Relaxed point defects in AgCdInSe3 (Cm)

Each is one defect in a periodic cell, named by the atoms that it adds and removes. Nearby atoms may have rearranged, and its site needn't be the most stable one. Unless it was free, the lattice is the bulk crystal's, which may come from another functional.

One Ag vacancy (Ag9Cd10In10Se30), relaxed in r2SCAN+rVV10:
59
Lattice="-5.2568 0 11.0656 4.4828 -10.6561 5.5066 3.7087 0 22.0788" pbc="T T T"
In 0.598 -2.11 3.471
Se -0.015 0 4.974
Se 3.913 -8.819 6.736
Cd 1.259 -4.245 7.284
Se 0.588 -6.404 8.671
Se 0.56 -2.131 8.711
In -2.011 -2.078 9.102
Se -2.823 0 10.484
Ag 1.827 -6.388 11.021
Ag 1.859 -2.121 11.03
Se 1.197 -8.525 12.376
Se 1.202 -4.254 12.385
Se 1.163 0 12.38
Cd -1.448 0 12.766
Cd -1.389 -4.263 12.852
Se 5.043 -8.526 14.218
Se -2.073 -2.121 14.241
Se -2.053 -6.405 14.256
In 2.472 -8.579 14.608
In 2.509 -4.264 14.595
Se 1.812 -6.4 15.994
Se 1.853 -2.128 16.025
Ag -0.776 -2.157 16.556
Ag -0.839 -6.565 16.651
Se -1.414 -4.318 17.881
Se -1.389 0 17.907
Cd 3.094 -6.393 18.359
Cd 3.102 -2.042 18.43
Cd -3.971 0 18.382
Se 2.41 -8.535 19.748
Se 2.43 -4.251 19.762
In -0.176 -8.546 20.044
Se 2.498 0 19.962
In -0.136 -4.259 20.105
In -0.064 0 20.105
Se 6.336 -8.528 21.531
Se -0.811 -6.412 21.497
Se -0.792 -2.131 21.529
Ag 3.707 -8.499 22.063
Ag 3.644 -4.091 22.157
Se 3.139 -1.837 23.308
Se 3.069 -6.338 23.387
Cd 0.485 -6.411 23.856
Cd 0.611 -2.126 23.851
Se -0.186 -4.252 25.243
Se -0.215 0 25.241
In 4.347 -6.397 25.611
In -2.77 0 25.643
Se 3.691 -8.525 27.035
Se 3.671 -4.244 27.004
Ag 1.085 -8.536 27.602
Ag 1.053 -4.268 27.593
Ag 1.06 0 27.568
Se 0.423 -2.132 28.948
Se 0.428 -6.402 28.957
Cd 5.094 -8.53 29.357
In 1.735 -6.392 31.167
Se 1.038 -4.256 32.566
Cd 2.328 -8.614 35.002
